Relaxed structures from a DFT study of adsorbed atomic Cl on the (0001) surface of Ru (P63/mmc); unreconstructed, on the vicinal (01-19) surface with terraces 10.5 Å wide on average, between A and B steps in turn, one Cl per 8.1 Å of step

They can include metastable forms, forms that only their symmetry keeps from distorting, and reference structures, such as a clean host or a free molecule. Many lattices were held, and may come from another functional.

A slab (1 Cl and 138 Ru atoms), relaxed in PBEsol with the first 69 atoms held:
139
Lattice="8.0601 0 0 4.0301 21.3647 0 0 0 24.2" pbc="T T F"
Ru 2.687 12.112 5.488
Ru 5.373 12.112 5.488
Ru 8.06 12.112 5.488
Ru 1.343 1.81 5.565
Ru 4.03 1.81 5.565
Ru 6.717 1.81 5.565
Ru 4.03 14.392 5.949
Ru 6.717 14.392 5.949
Ru 9.403 14.392 5.949
Ru 2.687 4.09 6.026
Ru 5.373 4.09 6.026
Ru 8.06 4.09 6.026
Ru 5.373 16.673 6.41
Ru 8.06 16.673 6.41
Ru 10.747 16.673 6.41
Ru 1.343 6.371 6.487
Ru 4.03 6.371 6.487
Ru 6.717 6.371 6.487
Ru 2.687 8.651 6.949
Ru 5.373 8.651 6.949
Ru 8.06 8.651 6.949
Ru 4.03 18.954 6.872
Ru 6.717 18.954 6.872
Ru 9.403 18.954 6.872
Ru 5.373 21.234 7.333
Ru 8.06 21.234 7.333
Ru 10.747 21.234 7.333
Ru 4.03 10.932 7.41
Ru 6.717 10.932 7.41
Ru 9.403 10.932 7.41
Ru 2.687 2.15 7.794
Ru 5.373 2.15 7.794
Ru 8.06 2.15 7.794
Ru 2.687 13.213 7.871
Ru 5.373 13.213 7.871
Ru 8.06 13.213 7.871
Ru 1.343 4.431 8.255
Ru 4.03 4.431 8.255
Ru 6.717 4.431 8.255
Ru 4.03 15.493 8.332
Ru 6.717 15.493 8.332
Ru 9.403 15.493 8.332
Ru 2.687 6.711 8.717
Ru 5.373 6.711 8.717
Ru 8.06 6.711 8.717
Ru 5.373 17.774 8.793
Ru 8.06 17.774 8.793
Ru 10.747 17.774 8.793
Ru 4.03 8.992 9.178
Ru 6.717 8.992 9.178
Ru 9.403 8.992 9.178
Ru 4.03 20.054 9.255
Ru 6.717 20.054 9.255
Ru 9.403 20.054 9.255
Ru 2.687 11.272 9.639
Ru 5.373 11.272 9.639
Ru 8.06 11.272 9.639
Ru 1.343 0.97 9.716
Ru 4.03 0.97 9.716
Ru 6.717 0.97 9.716
Ru 4.03 13.553 10.1
Ru 6.717 13.553 10.1
Ru 9.403 13.553 10.1
Ru 2.687 3.251 10.177
Ru 5.373 3.251 10.177
Ru 8.06 3.251 10.177
Ru 5.373 15.834 10.562
Ru 8.06 15.834 10.562
Ru 10.747 15.834 10.562
Ru 1.343 5.53 10.636
Ru 4.03 5.529 10.636
Ru 6.717 5.529 10.636
Ru 4.027 18.118 11.011
Ru 6.72 18.118 11.011
Ru 9.403 18.124 11.009
Ru 2.686 7.819 11.092
Ru 5.373 7.819 11.091
Ru 8.061 7.819 11.092
Ru 5.373 20.416 11.492
Ru 8.059 20.416 11.493
Ru 10.748 20.416 11.493
Ru 4.027 10.111 11.556
Ru 6.72 10.111 11.556
Ru 9.403 10.111 11.557
Ru 2.685 1.313 11.966
Ru 5.373 1.311 11.965
Ru 8.062 1.313 11.966
Ru 2.683 12.373 12.04
Ru 5.373 12.371 12.042
Ru 8.063 12.373 12.04
Ru 1.343 3.586 12.426
Ru 4.029 3.585 12.425
Ru 6.718 3.585 12.425
Ru 4.036 14.658 12.518
Ru 6.711 14.658 12.518
Ru 9.403 14.656 12.488
Ru 2.687 5.86 12.876
Ru 5.373 5.861 12.874
Ru 8.059 5.86 12.876
Ru 5.373 16.929 12.937
Ru 8.057 16.928 12.95
Ru 10.749 16.928 12.95
Ru 4.03 8.132 13.316
Ru 6.717 8.132 13.316
Ru 9.403 8.132 13.321
Ru 4.034 19.217 13.395
Ru 6.713 19.217 13.395
Ru 9.403 19.218 13.393
Ru 2.688 10.459 13.822
Ru 5.373 10.455 13.816
Ru 8.059 10.459 13.822
Ru 1.343 0.162 13.881
Ru 4.028 0.167 13.88
Ru 6.718 0.167 13.88
Ru 4.065 12.713 14.185
Ru 6.682 12.713 14.185
Ru 9.403 12.719 14.218
Ru 2.686 2.428 14.272
Ru 5.373 2.426 14.271
Ru 8.061 2.428 14.272
Ru 5.373 15.005 14.645
Ru 1.343 4.693 14.727
Ru 4.031 4.689 14.726
Ru 6.716 4.689 14.726
Ru 8.046 15.006 14.671
Ru 10.76 15.006 14.671
Ru 4.038 17.317 15.096
Ru 6.709 17.317 15.096
Ru 9.403 17.368 15.094
Ru 2.687 7.005 15.162
Ru 5.373 7.004 15.159
Ru 8.059 7.005 15.162
Ru 5.373 19.468 15.503
Ru 8.052 19.485 15.496
Ru 10.755 19.485 15.496
Ru 4.028 9.164 15.578
Ru 6.719 9.164 15.578
Ru 9.403 9.16 15.582
Cl 9.403 13.921 16.352

A slab (1 Cl and 138 Ru atoms), relaxed in PBEsol with the first 69 atoms held:
139
Lattice="8.0601 0 0 4.0301 21.3647 0 0 0 24.2" pbc="T T F"
Ru 2.687 12.112 5.488
Ru 5.373 12.112 5.488
Ru 8.06 12.112 5.488
Ru 1.343 1.81 5.565
Ru 4.03 1.81 5.565
Ru 6.717 1.81 5.565
Ru 4.03 14.392 5.949
Ru 6.717 14.392 5.949
Ru 9.403 14.392 5.949
Ru 2.687 4.09 6.026
Ru 5.373 4.09 6.026
Ru 8.06 4.09 6.026
Ru 5.373 16.673 6.41
Ru 8.06 16.673 6.41
Ru 10.747 16.673 6.41
Ru 1.343 6.371 6.487
Ru 4.03 6.371 6.487
Ru 6.717 6.371 6.487
Ru 2.687 8.651 6.949
Ru 5.373 8.651 6.949
Ru 8.06 8.651 6.949
Ru 4.03 18.954 6.872
Ru 6.717 18.954 6.872
Ru 9.403 18.954 6.872
Ru 5.373 21.234 7.333
Ru 8.06 21.234 7.333
Ru 10.747 21.234 7.333
Ru 4.03 10.932 7.41
Ru 6.717 10.932 7.41
Ru 9.403 10.932 7.41
Ru 2.687 2.15 7.794
Ru 5.373 2.15 7.794
Ru 8.06 2.15 7.794
Ru 2.687 13.213 7.871
Ru 5.373 13.213 7.871
Ru 8.06 13.213 7.871
Ru 1.343 4.431 8.255
Ru 4.03 4.431 8.255
Ru 6.717 4.431 8.255
Ru 4.03 15.493 8.332
Ru 6.717 15.493 8.332
Ru 9.403 15.493 8.332
Ru 2.687 6.711 8.717
Ru 5.373 6.711 8.717
Ru 8.06 6.711 8.717
Ru 5.373 17.774 8.793
Ru 8.06 17.774 8.793
Ru 10.747 17.774 8.793
Ru 4.03 8.992 9.178
Ru 6.717 8.992 9.178
Ru 9.403 8.992 9.178
Ru 4.03 20.054 9.255
Ru 6.717 20.054 9.255
Ru 9.403 20.054 9.255
Ru 2.687 11.272 9.639
Ru 5.373 11.272 9.639
Ru 8.06 11.272 9.639
Ru 1.343 0.97 9.716
Ru 4.03 0.97 9.716
Ru 6.717 0.97 9.716
Ru 4.03 13.553 10.1
Ru 6.717 13.553 10.1
Ru 9.403 13.553 10.1
Ru 2.687 3.251 10.177
Ru 5.373 3.251 10.177
Ru 8.06 3.251 10.177
Ru 5.373 15.834 10.562
Ru 8.06 15.834 10.562
Ru 10.747 15.834 10.562
Ru 1.343 5.531 10.637
Ru 4.029 5.532 10.633
Ru 6.718 5.532 10.633
Ru 4.028 18.123 11.013
Ru 6.719 18.123 11.013
Ru 9.403 18.118 11.01
Ru 2.687 7.822 11.09
Ru 5.373 7.823 11.09
Ru 8.06 7.822 11.09
Ru 5.373 20.401 11.502
Ru 8.053 20.419 11.495
Ru 10.754 20.419 11.495
Ru 4.029 10.116 11.558
Ru 6.717 10.116 11.558
Ru 9.403 10.117 11.558
Ru 2.692 1.314 11.972
Ru 5.373 1.319 11.962
Ru 8.055 1.314 11.972
Ru 2.687 12.379 12.034
Ru 5.373 12.379 12.034
Ru 8.06 12.379 12.034
Ru 1.343 3.597 12.428
Ru 4.036 3.591 12.426
Ru 6.71 3.591 12.426
Ru 4.03 14.652 12.513
Ru 6.717 14.652 12.513
Ru 9.403 14.653 12.511
Ru 2.686 5.869 12.873
Ru 5.373 5.872 12.878
Ru 8.061 5.869 12.873
Ru 5.373 16.924 12.942
Ru 8.062 16.92 12.941
Ru 10.745 16.92 12.941
Ru 4.031 8.145 13.319
Ru 6.716 8.145 13.319
Ru 9.403 8.147 13.319
Ru 4.032 19.211 13.405
Ru 6.715 19.211 13.405
Ru 9.403 19.207 13.388
Ru 2.686 10.468 13.823
Ru 5.373 10.466 13.823
Ru 8.061 10.468 13.823
Ru 4.06 0.138 13.87
Ru 6.687 0.138 13.87
Ru 1.343 0.156 13.89
Ru 4.03 12.734 14.202
Ru 6.717 12.734 14.202
Ru 9.403 12.736 14.204
Ru 2.702 2.443 14.287
Ru 5.373 2.429 14.265
Ru 8.045 2.443 14.287
Ru 5.373 14.993 14.646
Ru 8.061 14.99 14.65
Ru 10.746 14.99 14.65
Ru 1.343 4.736 14.727
Ru 4.034 4.715 14.722
Ru 6.713 4.715 14.722
Ru 4.028 17.292 15.095
Ru 6.719 17.292 15.095
Ru 9.403 17.308 15.093
Ru 2.688 7.018 15.163
Ru 5.373 7.017 15.162
Ru 8.059 7.018 15.163
Ru 5.373 19.413 15.524
Ru 8.066 19.455 15.502
Ru 10.741 19.455 15.502
Ru 4.03 9.177 15.583
Ru 6.716 9.177 15.583
Ru 9.403 9.175 15.584
Cl 1.343 1.368 16.013

A slab (1 Cl and 138 Ru atoms), relaxed in PBEsol with the first 69 atoms held:
139
Lattice="8.0601 0 0 4.0301 21.3647 0 0 0 24.2" pbc="T T F"
Ru 2.687 12.112 5.488
Ru 5.373 12.112 5.488
Ru 8.06 12.112 5.488
Ru 1.343 1.81 5.565
Ru 4.03 1.81 5.565
Ru 6.717 1.81 5.565
Ru 4.03 14.392 5.949
Ru 6.717 14.392 5.949
Ru 9.403 14.392 5.949
Ru 2.687 4.09 6.026
Ru 5.373 4.09 6.026
Ru 8.06 4.09 6.026
Ru 5.373 16.673 6.41
Ru 8.06 16.673 6.41
Ru 10.747 16.673 6.41
Ru 1.343 6.371 6.487
Ru 4.03 6.371 6.487
Ru 6.717 6.371 6.487
Ru 2.687 8.651 6.949
Ru 5.373 8.651 6.949
Ru 8.06 8.651 6.949
Ru 4.03 18.954 6.872
Ru 6.717 18.954 6.872
Ru 9.403 18.954 6.872
Ru 5.373 21.234 7.333
Ru 8.06 21.234 7.333
Ru 10.747 21.234 7.333
Ru 4.03 10.932 7.41
Ru 6.717 10.932 7.41
Ru 9.403 10.932 7.41
Ru 2.687 2.15 7.794
Ru 5.373 2.15 7.794
Ru 8.06 2.15 7.794
Ru 2.687 13.213 7.871
Ru 5.373 13.213 7.871
Ru 8.06 13.213 7.871
Ru 1.343 4.431 8.255
Ru 4.03 4.431 8.255
Ru 6.717 4.431 8.255
Ru 4.03 15.493 8.332
Ru 6.717 15.493 8.332
Ru 9.403 15.493 8.332
Ru 2.687 6.711 8.717
Ru 5.373 6.711 8.717
Ru 8.06 6.711 8.717
Ru 5.373 17.774 8.793
Ru 8.06 17.774 8.793
Ru 10.747 17.774 8.793
Ru 4.03 8.992 9.178
Ru 6.717 8.992 9.178
Ru 9.403 8.992 9.178
Ru 4.03 20.054 9.255
Ru 6.717 20.054 9.255
Ru 9.403 20.054 9.255
Ru 2.687 11.272 9.639
Ru 5.373 11.272 9.639
Ru 8.06 11.272 9.639
Ru 1.343 0.97 9.716
Ru 4.03 0.97 9.716
Ru 6.717 0.97 9.716
Ru 4.03 13.553 10.1
Ru 6.717 13.553 10.1
Ru 9.403 13.553 10.1
Ru 2.687 3.251 10.177
Ru 5.373 3.251 10.177
Ru 8.06 3.251 10.177
Ru 5.373 15.834 10.562
Ru 8.06 15.834 10.562
Ru 10.747 15.834 10.562
Ru 1.346 5.532 10.64
Ru 4.03 5.531 10.632
Ru 6.714 5.532 10.64
Ru 4.03 18.118 11.008
Ru 6.717 18.12 11.01
Ru 9.404 18.12 11.01
Ru 2.687 7.819 11.099
Ru 5.373 7.819 11.099
Ru 8.06 7.821 11.1
Ru 5.373 20.411 11.492
Ru 8.06 20.415 11.494
Ru 10.747 20.411 11.492
Ru 4.03 10.112 11.565
Ru 6.716 10.116 11.551
Ru 9.404 10.116 11.551
Ru 2.686 1.307 11.964
Ru 5.374 1.307 11.964
Ru 8.06 1.31 11.964
Ru 2.689 12.378 12.038
Ru 5.371 12.378 12.038
Ru 8.06 12.378 12.033
Ru 1.342 3.585 12.428
Ru 4.03 3.585 12.428
Ru 6.718 3.585 12.428
Ru 4.03 14.652 12.515
Ru 6.717 14.655 12.51
Ru 9.404 14.655 12.51
Ru 2.682 5.862 12.887
Ru 5.378 5.862 12.887
Ru 8.06 5.861 12.873
Ru 5.373 16.925 12.943
Ru 8.06 16.925 12.942
Ru 10.747 16.925 12.943
Ru 4.03 8.142 13.305
Ru 6.723 8.134 13.328
Ru 9.397 8.134 13.328
Ru 4.03 19.212 13.395
Ru 6.718 19.21 13.396
Ru 9.403 19.21 13.396
Ru 2.686 10.477 13.826
Ru 5.374 10.477 13.826
Ru 8.06 10.466 13.831
Ru 1.342 0.154 13.879
Ru 4.03 0.159 13.878
Ru 6.718 0.154 13.879
Ru 4.03 12.741 14.206
Ru 6.72 12.74 14.203
Ru 9.4 12.74 14.203
Ru 2.685 2.419 14.269
Ru 5.375 2.419 14.269
Ru 8.06 2.419 14.271
Ru 5.375 14.997 14.65
Ru 8.06 14.994 14.649
Ru 10.745 14.997 14.65
Ru 4.03 4.648 14.709
Ru 1.337 4.679 14.725
Ru 6.723 4.679 14.725
Ru 4.03 17.308 15.097
Ru 6.717 17.306 15.097
Ru 9.403 17.306 15.097
Ru 2.679 6.983 15.182
Ru 5.381 6.983 15.182
Ru 8.06 7.007 15.159
Ru 5.373 19.461 15.499
Ru 8.06 19.46 15.499
Ru 10.747 19.461 15.499
Ru 4.03 9.213 15.566
Ru 6.755 9.206 15.572
Ru 9.366 9.206 15.572
Cl 4.03 7.428 17.198

A slab (1 Cl and 138 Ru atoms), relaxed in PBEsol with the first 69 atoms held:
139
Lattice="8.0601 0 0 4.0301 21.3647 0 0 0 24.2" pbc="T T F"
Ru 2.687 12.112 5.488
Ru 5.373 12.112 5.488
Ru 8.06 12.112 5.488
Ru 1.343 1.81 5.565
Ru 4.03 1.81 5.565
Ru 6.717 1.81 5.565
Ru 4.03 14.392 5.949
Ru 6.717 14.392 5.949
Ru 9.403 14.392 5.949
Ru 2.687 4.09 6.026
Ru 5.373 4.09 6.026
Ru 8.06 4.09 6.026
Ru 5.373 16.673 6.41
Ru 8.06 16.673 6.41
Ru 10.747 16.673 6.41
Ru 1.343 6.371 6.487
Ru 4.03 6.371 6.487
Ru 6.717 6.371 6.487
Ru 2.687 8.651 6.949
Ru 5.373 8.651 6.949
Ru 8.06 8.651 6.949
Ru 4.03 18.954 6.872
Ru 6.717 18.954 6.872
Ru 9.403 18.954 6.872
Ru 5.373 21.234 7.333
Ru 8.06 21.234 7.333
Ru 10.747 21.234 7.333
Ru 4.03 10.932 7.41
Ru 6.717 10.932 7.41
Ru 9.403 10.932 7.41
Ru 2.687 2.15 7.794
Ru 5.373 2.15 7.794
Ru 8.06 2.15 7.794
Ru 2.687 13.213 7.871
Ru 5.373 13.213 7.871
Ru 8.06 13.213 7.871
Ru 1.343 4.431 8.255
Ru 4.03 4.431 8.255
Ru 6.717 4.431 8.255
Ru 4.03 15.493 8.332
Ru 6.717 15.493 8.332
Ru 9.403 15.493 8.332
Ru 2.687 6.711 8.717
Ru 5.373 6.711 8.717
Ru 8.06 6.711 8.717
Ru 5.373 17.774 8.793
Ru 8.06 17.774 8.793
Ru 10.747 17.774 8.793
Ru 4.03 8.992 9.178
Ru 6.717 8.992 9.178
Ru 9.403 8.992 9.178
Ru 4.03 20.054 9.255
Ru 6.717 20.054 9.255
Ru 9.403 20.054 9.255
Ru 2.687 11.272 9.639
Ru 5.373 11.272 9.639
Ru 8.06 11.272 9.639
Ru 1.343 0.97 9.716
Ru 4.03 0.97 9.716
Ru 6.717 0.97 9.716
Ru 4.03 13.553 10.1
Ru 6.717 13.553 10.1
Ru 9.403 13.553 10.1
Ru 2.687 3.251 10.177
Ru 5.373 3.251 10.177
Ru 8.06 3.251 10.177
Ru 5.373 15.834 10.562
Ru 8.06 15.834 10.562
Ru 10.747 15.834 10.562
Ru 1.343 5.531 10.637
Ru 4.03 5.531 10.637
Ru 6.717 5.53 10.638
Ru 4.029 18.118 11.014
Ru 6.717 18.117 11.007
Ru 9.405 18.118 11.014
Ru 2.687 7.818 11.092
Ru 5.373 7.82 11.092
Ru 8.061 7.82 11.092
Ru 5.373 20.413 11.497
Ru 8.061 20.413 11.497
Ru 10.747 20.413 11.507
Ru 4.03 10.112 11.559
Ru 6.717 10.113 11.557
Ru 9.404 10.112 11.559
Ru 2.687 1.309 11.966
Ru 5.376 1.311 11.96
Ru 8.057 1.311 11.96
Ru 2.687 12.377 12.034
Ru 5.373 12.374 12.035
Ru 8.06 12.374 12.035
Ru 1.344 3.587 12.424
Ru 4.03 3.587 12.424
Ru 6.717 3.583 12.425
Ru 6.717 14.646 12.519
Ru 4.03 14.653 12.513
Ru 9.403 14.653 12.513
Ru 2.687 5.861 12.876
Ru 5.374 5.864 12.875
Ru 8.059 5.864 12.875
Ru 10.747 16.916 12.946
Ru 5.38 16.919 12.955
Ru 8.054 16.919 12.955
Ru 4.03 8.136 13.321
Ru 6.717 8.14 13.32
Ru 9.403 8.136 13.321
Ru 4.045 19.213 13.389
Ru 6.717 19.213 13.384
Ru 9.389 19.213 13.389
Ru 2.687 10.461 13.822
Ru 5.373 10.458 13.825
Ru 8.06 10.458 13.825
Ru 1.343 0.163 13.883
Ru 4.031 0.163 13.883
Ru 6.717 0.175 13.91
Ru 4.031 12.733 14.203
Ru 6.717 12.726 14.203
Ru 9.403 12.733 14.203
Ru 2.687 2.433 14.269
Ru 5.375 2.426 14.272
Ru 8.059 2.426 14.272
Ru 5.375 14.983 14.645
Ru 8.058 14.983 14.645
Ru 10.747 14.957 14.642
Ru 1.343 4.694 14.726
Ru 4.03 4.694 14.726
Ru 6.717 4.688 14.724
Ru 4.04 17.301 15.108
Ru 6.717 17.325 15.091
Ru 9.394 17.301 15.108
Ru 2.687 7.004 15.161
Ru 5.373 7.008 15.162
Ru 8.061 7.008 15.162
Ru 5.419 19.489 15.493
Ru 8.014 19.489 15.493
Ru 10.747 19.55 15.468
Ru 4.03 9.165 15.584
Ru 6.717 9.164 15.584
Ru 9.404 9.165 15.584
Cl 10.747 17.78 17.12

A slab (1 Cl and 138 Ru atoms), relaxed in PBEsol with the first 69 atoms held:
139
Lattice="8.0601 0 0 4.0301 21.3647 0 0 0 24.2" pbc="T T F"
Ru 2.687 12.112 5.488
Ru 5.373 12.112 5.488
Ru 8.06 12.112 5.488
Ru 1.343 1.81 5.565
Ru 4.03 1.81 5.565
Ru 6.717 1.81 5.565
Ru 4.03 14.392 5.949
Ru 6.717 14.392 5.949
Ru 9.403 14.392 5.949
Ru 2.687 4.09 6.026
Ru 5.373 4.09 6.026
Ru 8.06 4.09 6.026
Ru 5.373 16.673 6.41
Ru 8.06 16.673 6.41
Ru 10.747 16.673 6.41
Ru 1.343 6.371 6.487
Ru 4.03 6.371 6.487
Ru 6.717 6.371 6.487
Ru 2.687 8.651 6.949
Ru 5.373 8.651 6.949
Ru 8.06 8.651 6.949
Ru 4.03 18.954 6.872
Ru 6.717 18.954 6.872
Ru 9.403 18.954 6.872
Ru 5.373 21.234 7.333
Ru 8.06 21.234 7.333
Ru 10.747 21.234 7.333
Ru 4.03 10.932 7.41
Ru 6.717 10.932 7.41
Ru 9.403 10.932 7.41
Ru 2.687 2.15 7.794
Ru 5.373 2.15 7.794
Ru 8.06 2.15 7.794
Ru 2.687 13.213 7.871
Ru 5.373 13.213 7.871
Ru 8.06 13.213 7.871
Ru 1.343 4.431 8.255
Ru 4.03 4.431 8.255
Ru 6.717 4.431 8.255
Ru 4.03 15.493 8.332
Ru 6.717 15.493 8.332
Ru 9.403 15.493 8.332
Ru 2.687 6.711 8.717
Ru 5.373 6.711 8.717
Ru 8.06 6.711 8.717
Ru 5.373 17.774 8.793
Ru 8.06 17.774 8.793
Ru 10.747 17.774 8.793
Ru 4.03 8.992 9.178
Ru 6.717 8.992 9.178
Ru 9.403 8.992 9.178
Ru 4.03 20.054 9.255
Ru 6.717 20.054 9.255
Ru 9.403 20.054 9.255
Ru 2.687 11.272 9.639
Ru 5.373 11.272 9.639
Ru 8.06 11.272 9.639
Ru 1.343 0.97 9.716
Ru 4.03 0.97 9.716
Ru 6.717 0.97 9.716
Ru 4.03 13.553 10.1
Ru 6.717 13.553 10.1
Ru 9.403 13.553 10.1
Ru 2.687 3.251 10.177
Ru 5.373 3.251 10.177
Ru 8.06 3.251 10.177
Ru 5.373 15.834 10.562
Ru 8.06 15.834 10.562
Ru 10.747 15.834 10.562
Ru 1.344 5.531 10.637
Ru 4.03 5.53 10.638
Ru 6.716 5.531 10.637
Ru 4.03 18.12 11.009
Ru 6.716 18.122 11.01
Ru 9.404 18.122 11.01
Ru 2.688 7.818 11.09
Ru 5.373 7.818 11.09
Ru 8.06 7.815 11.09
Ru 4.03 10.111 11.546
Ru 5.373 20.414 11.495
Ru 8.06 20.417 11.494
Ru 10.747 20.414 11.495
Ru 6.715 10.11 11.558
Ru 9.405 10.11 11.558
Ru 2.686 1.311 11.966
Ru 5.374 1.311 11.966
Ru 8.06 1.312 11.965
Ru 2.689 12.385 12.042
Ru 5.371 12.385 12.042
Ru 8.06 12.381 12.049
Ru 1.346 3.589 12.426
Ru 4.03 3.586 12.427
Ru 6.714 3.589 12.426
Ru 4.03 14.648 12.519
Ru 6.714 14.656 12.51
Ru 9.407 14.656 12.51
Ru 2.686 5.866 12.883
Ru 5.374 5.866 12.883
Ru 8.06 5.854 12.878
Ru 5.374 16.924 12.946
Ru 8.06 16.931 12.942
Ru 10.746 16.924 12.946
Ru 6.718 8.131 13.314
Ru 9.402 8.131 13.314
Ru 4.03 8.156 13.324
Ru 4.03 19.215 13.395
Ru 6.718 19.214 13.397
Ru 9.402 19.214 13.397
Ru 2.665 10.448 13.767
Ru 5.395 10.448 13.767
Ru 8.06 10.462 13.8
Ru 1.344 0.161 13.884
Ru 4.03 0.162 13.88
Ru 6.716 0.161 13.884
Ru 6.743 12.745 14.204
Ru 9.377 12.745 14.204
Ru 2.685 2.427 14.271
Ru 5.375 2.427 14.271
Ru 8.06 2.433 14.27
Ru 4.03 12.705 14.258
Ru 5.381 15.012 14.65
Ru 8.06 14.994 14.65
Ru 10.74 15.012 14.65
Ru 1.34 4.682 14.727
Ru 4.03 4.701 14.73
Ru 6.72 4.682 14.727
Ru 4.03 17.315 15.098
Ru 6.714 17.308 15.097
Ru 9.406 17.308 15.097
Ru 2.702 7.026 15.162
Ru 5.358 7.026 15.162
Ru 8.06 7.018 15.161
Ru 5.376 19.468 15.497
Ru 8.06 19.466 15.5
Ru 10.745 19.468 15.497
Ru 4.03 9.221 15.616
Ru 6.732 9.164 15.575
Ru 9.388 9.164 15.575
Cl 4.03 11.499 16.397

A slab (1 Cl and 138 Ru atoms), relaxed in PBEsol with the first 69 atoms held:
139
Lattice="8.0601 0 0 4.0301 21.3647 0 0 0 24.2" pbc="T T F"
Ru 2.687 12.112 5.488
Ru 5.373 12.112 5.488
Ru 8.06 12.112 5.488
Ru 1.343 1.81 5.565
Ru 4.03 1.81 5.565
Ru 6.717 1.81 5.565
Ru 4.03 14.392 5.949
Ru 6.717 14.392 5.949
Ru 9.403 14.392 5.949
Ru 2.687 4.09 6.026
Ru 5.373 4.09 6.026
Ru 8.06 4.09 6.026
Ru 5.373 16.673 6.41
Ru 8.06 16.673 6.41
Ru 10.747 16.673 6.41
Ru 1.343 6.371 6.487
Ru 4.03 6.371 6.487
Ru 6.717 6.371 6.487
Ru 2.687 8.651 6.949
Ru 5.373 8.651 6.949
Ru 8.06 8.651 6.949
Ru 4.03 18.954 6.872
Ru 6.717 18.954 6.872
Ru 9.403 18.954 6.872
Ru 5.373 21.234 7.333
Ru 8.06 21.234 7.333
Ru 10.747 21.234 7.333
Ru 4.03 10.932 7.41
Ru 6.717 10.932 7.41
Ru 9.403 10.932 7.41
Ru 2.687 2.15 7.794
Ru 5.373 2.15 7.794
Ru 8.06 2.15 7.794
Ru 2.687 13.213 7.871
Ru 5.373 13.213 7.871
Ru 8.06 13.213 7.871
Ru 1.343 4.431 8.255
Ru 4.03 4.431 8.255
Ru 6.717 4.431 8.255
Ru 4.03 15.493 8.332
Ru 6.717 15.493 8.332
Ru 9.403 15.493 8.332
Ru 2.687 6.711 8.717
Ru 5.373 6.711 8.717
Ru 8.06 6.711 8.717
Ru 5.373 17.774 8.793
Ru 8.06 17.774 8.793
Ru 10.747 17.774 8.793
Ru 4.03 8.992 9.178
Ru 6.717 8.992 9.178
Ru 9.403 8.992 9.178
Ru 4.03 20.054 9.255
Ru 6.717 20.054 9.255
Ru 9.403 20.054 9.255
Ru 2.687 11.272 9.639
Ru 5.373 11.272 9.639
Ru 8.06 11.272 9.639
Ru 1.343 0.97 9.716
Ru 4.03 0.97 9.716
Ru 6.717 0.97 9.716
Ru 4.03 13.553 10.1
Ru 6.717 13.553 10.1
Ru 9.403 13.553 10.1
Ru 2.687 3.251 10.177
Ru 5.373 3.251 10.177
Ru 8.06 3.251 10.177
Ru 5.373 15.834 10.562
Ru 8.06 15.834 10.562
Ru 10.747 15.834 10.562
Ru 1.346 5.533 10.634
Ru 4.027 5.533 10.634
Ru 6.717 5.527 10.635
Ru 4.029 18.119 11.009
Ru 6.717 18.12 11.008
Ru 9.404 18.119 11.009
Ru 2.687 7.816 11.102
Ru 5.372 7.823 11.097
Ru 8.062 7.823 11.097
Ru 5.375 20.412 11.494
Ru 8.058 20.412 11.494
Ru 10.747 20.412 11.493
Ru 4.029 10.114 11.566
Ru 6.717 10.115 11.554
Ru 9.404 10.114 11.566
Ru 2.687 1.309 11.964
Ru 5.373 1.307 11.966
Ru 8.061 1.307 11.966
Ru 2.687 12.381 12.039
Ru 5.372 12.379 12.035
Ru 8.061 12.379 12.035
Ru 1.341 3.586 12.429
Ru 4.033 3.586 12.429
Ru 6.717 3.576 12.423
Ru 4.031 14.652 12.513
Ru 6.717 14.657 12.51
Ru 9.403 14.652 12.513
Ru 2.687 5.854 12.886
Ru 5.372 5.863 12.872
Ru 8.061 5.863 12.872
Ru 5.373 16.927 12.941
Ru 8.061 16.927 12.941
Ru 10.747 16.925 12.945
Ru 4.037 8.131 13.318
Ru 6.717 8.141 13.317
Ru 9.397 8.131 13.318
Ru 4.032 19.21 13.395
Ru 6.717 19.21 13.396
Ru 9.402 19.21 13.395
Ru 2.687 10.48 13.817
Ru 5.388 10.469 13.831
Ru 8.046 10.469 13.831
Ru 1.343 0.159 13.88
Ru 4.031 0.159 13.88
Ru 6.717 0.156 13.884
Ru 4.031 12.738 14.205
Ru 6.717 12.745 14.205
Ru 9.403 12.738 14.205
Ru 2.687 2.421 14.268
Ru 5.373 2.416 14.271
Ru 8.061 2.416 14.271
Ru 5.377 14.998 14.648
Ru 8.057 14.998 14.648
Ru 1.335 4.682 14.721
Ru 4.039 4.682 14.721
Ru 6.717 4.691 14.722
Ru 10.747 14.994 14.651
Ru 4.029 17.308 15.098
Ru 6.717 17.307 15.097
Ru 9.404 17.308 15.098
Ru 2.687 6.984 15.178
Ru 5.407 6.979 15.154
Ru 8.026 6.979 15.154
Ru 5.374 19.464 15.498
Ru 8.06 19.464 15.498
Ru 10.747 19.464 15.497
Ru 4.038 9.204 15.573
Ru 6.717 9.159 15.574
Ru 9.395 9.204 15.573
Cl 2.687 8.192 17.315
